Relaxed surfaces of CuAu7 (I4/mmm)

Miller indices refer to the conventional cell with roughly a = 4.1 Å, c = 16.2 Å. A slab's termination, or an adsorbate's site, needn't be the most stable one. Unless it was free, the lattice is the bulk crystal's, which may come from another functional.

A (114) slab (35 Au and 5 Cu atoms), relaxed in r2SCAN:
40
Lattice="5.7245 0 0 2.8622 10.028 0 0 0 23.7152" pbc="T T F"
Au 2.862 0.001 7.133
Au 1.416 2.481 7.117
Au 4.309 2.481 7.117
Au 5.724 5.037 7.104
Au 2.862 5.06 7.144
Au 4.303 7.617 7.166
Au 7.146 7.617 7.166
Cu 5.724 0.021 7.332
Au 1.438 0.824 9.484
Au 4.287 0.824 9.484
Au 2.862 3.392 9.526
Au 5.724 3.416 9.529
Au 2.862 8.39 9.515
Cu 5.724 8.402 9.497
Au 4.293 5.963 9.561
Au 7.156 5.963 9.561
Au 4.296 9.195 11.801
Au 7.153 9.195 11.801
Au 5.724 1.737 11.854
Au 2.862 1.755 11.861
Au 1.429 4.325 11.914
Au 4.296 4.325 11.914
Cu 2.862 6.76 11.858
Au 5.724 6.76 11.858
Au 2.862 0.076 14.186
Au 5.724 0.1 14.189
Au 1.425 2.668 14.231
Au 4.3 2.668 14.231
Au 2.862 5.13 14.2
Cu 5.724 5.118 14.218
Au 4.293 7.557 14.154
Au 7.156 7.557 14.154
Cu 2.862 3.472 16.383
Au 4.303 5.903 16.549
Au 7.146 5.903 16.549
Au 1.447 1.011 16.598
Au 4.278 1.011 16.598
Au 5.724 3.491 16.582
Au 2.862 8.46 16.571
Au 5.724 8.483 16.611

A (001) slab (14 Au and 2 Cu atoms), relaxed in r2SCAN with the first 8 atoms held:
16
Lattice="4.0478 0 0 0 4.0478 0 0 0 28.5654" pbc="T T F"
Au 2.024 0 11.06
Au 0 2.024 11.06
Au 0 0 13.222
Au 2.024 2.024 13.182
Au 2.024 0 15.344
Au 0 2.024 15.344
Au 0 0 17.319
Cu 2.024 2.024 17.319
Au 2.024 0 7.143
Au 0 2.024 7.143
Cu 0 0 9.076
Au 2.024 2.024 9.087
Au 2.024 0 19.291
Au 0 2.024 19.291
Au 0 0 21.39
Au 2.024 2.024 21.419

A (116) slab (84 Au and 12 Cu atoms), relaxed in r2SCAN:
96
Lattice="5.7245 0 0 0 23.7927 0 0 0 26.1346" pbc="T T F"
Au 0 8.912 7.32
Au 2.862 8.931 7.33
Au 1.43 11.348 7.736
Au 4.294 11.348 7.736
Au 0 1.836 7.982
Au 1.419 23.294 7.956
Au 4.305 23.294 7.956
Au 0 13.638 8.135
Cu 2.862 1.778 8.251
Cu 2.862 13.581 8.358
Au 1.461 4.093 8.497
Au 4.263 4.093 8.497
Au 1.46 15.948 8.559
Au 4.265 15.948 8.559
Au 0 6.528 8.911
Au 2.862 6.525 8.865
Au 0 18.37 8.981
Au 2.862 18.382 8.965
Au 1.413 20.802 9.408
Au 4.311 20.802 9.408
Au 1.435 8.991 9.754
Au 4.289 8.991 9.754
Cu 0 11.441 10.185
Au 2.862 11.406 10.199
Cu 0 23.173 10.212
Au 2.862 23.041 10.286
Au 1.429 1.838 10.515
Au 4.296 1.838 10.515
Au 1.423 13.83 10.634
Au 4.301 13.83 10.634
Au 0 4.43 11.002
Au 2.862 4.447 11.02
Au 0 16.342 11.098
Au 2.862 16.357 11.105
Au 1.426 6.906 11.613
Au 4.299 6.906 11.613
Au 1.445 18.877 11.569
Au 4.279 18.877 11.569
Au 0 21.212 12.038
Au 0 9.329 12.12
Cu 2.862 9.331 12.104
Cu 2.862 21.175 12.211
Au 1.424 11.749 12.59
Au 4.3 11.749 12.59
Au 1.418 23.597 12.569
Au 4.307 23.597 12.569
Au 2.862 2.324 12.996
Au 0 2.356 12.992
Au 2.862 14.24 13.143
Au 0 14.271 13.139
Au 1.438 4.846 13.544
Au 4.287 4.846 13.544
Au 1.444 16.791 13.566
Au 4.28 16.791 13.566
Cu 0 19.213 13.924
Cu 0 7.265 14.031
Au 2.862 7.267 14.014
Au 2.862 19.177 14.097
Au 1.437 9.69 14.522
Au 4.288 9.69 14.522
Au 1.417 21.512 14.565
Au 4.307 21.512 14.565
Au 0 0.239 15.029
Au 2.862 0.254 15.036
Au 0 12.149 15.115
Au 2.862 12.166 15.132
Au 1.439 2.766 15.501
Au 4.286 2.766 15.501
Au 1.434 14.758 15.62
Au 4.291 14.758 15.62
Au 0 17.348 15.849
Au 0 5.19 15.936
Cu 2.862 5.155 15.949
Cu 2.862 17.216 15.923
Au 1.427 7.605 16.381
Au 4.297 7.605 16.381
Au 1.449 19.586 16.726
Au 4.276 19.586 16.726
Au 2.862 10.068 17.224
Au 0 22.006 17.169
Au 2.862 22.018 17.153
Au 0 10.071 17.269
Au 1.403 0.648 17.575
Au 4.322 0.648 17.575
Au 1.401 12.503 17.637
Au 4.323 12.503 17.637
Cu 0 3.015 17.777
Cu 0 14.818 17.884
Au 2.862 2.958 18
Au 2.862 14.76 18.153
Au 1.443 17.094 18.178
Au 4.282 17.094 18.178
Au 1.432 5.247 18.398
Au 4.292 5.247 18.398
Au 0 7.665 18.804
Au 2.862 7.684 18.815

A (112) slab (56 Au and 8 Cu atoms), relaxed in r2SCAN:
64
Lattice="5.7245 0 0 0 17.4336 0 0 0 25.0342" pbc="T T F"
Cu 0 17.16 7.519
Au 2.862 17.177 7.468
Au 1.408 14.899 7.769
Au 4.317 14.899 7.769
Au 1.483 6.338 7.927
Au 4.241 6.338 7.927
Au 2.862 3.919 8.339
Au 0 3.983 8.407
Au 0 12.549 8.407
Au 2.862 12.555 8.362
Au 1.405 1.553 8.919
Au 4.319 1.553 8.919
Au 1.461 10.2 9.007
Au 4.263 10.2 9.007
Au 0 7.906 9.66
Cu 2.862 7.93 9.684
Au 0 16.492 9.954
Cu 2.862 16.483 9.966
Au 1.425 14.122 10.548
Au 4.299 14.122 10.548
Au 1.409 5.509 10.599
Au 4.316 5.509 10.599
Au 0 2.947 11.117
Au 2.862 2.994 11.1
Au 0 11.66 11.188
Au 2.862 11.698 11.194
Au 1.432 9.161 11.745
Au 4.292 9.161 11.745
Au 1.447 0.547 11.801
Au 4.278 0.547 11.801
Cu 0 6.873 12.514
Cu 0 15.518 12.52
Au 2.862 15.557 12.483
Au 2.862 6.834 12.551
Au 1.447 4.411 13.233
Au 4.278 4.411 13.233
Au 1.432 13.23 13.289
Au 4.292 13.23 13.289
Au 0 10.731 13.846
Au 2.862 10.693 13.841
Au 0 2.01 13.917
Au 2.862 1.963 13.935
Au 1.409 16.882 14.436
Au 4.316 16.882 14.436
Au 1.425 8.269 14.486
Au 4.299 8.269 14.486
Au 0 5.899 15.08
Cu 2.862 5.908 15.068
Au 0 14.485 15.375
Cu 2.862 14.461 15.351
Au 1.461 12.192 16.027
Au 4.263 12.192 16.027
Au 1.405 3.405 16.115
Au 4.319 3.405 16.115
Au 0 0.974 16.628
Au 0 9.842 16.627
Au 2.862 1.039 16.695
Au 2.862 9.836 16.672
Au 1.483 16.053 17.107
Au 4.241 16.053 17.107
Au 1.408 7.492 17.265
Au 4.317 7.492 17.265
Cu 0 5.231 17.515
Au 2.862 5.214 17.566
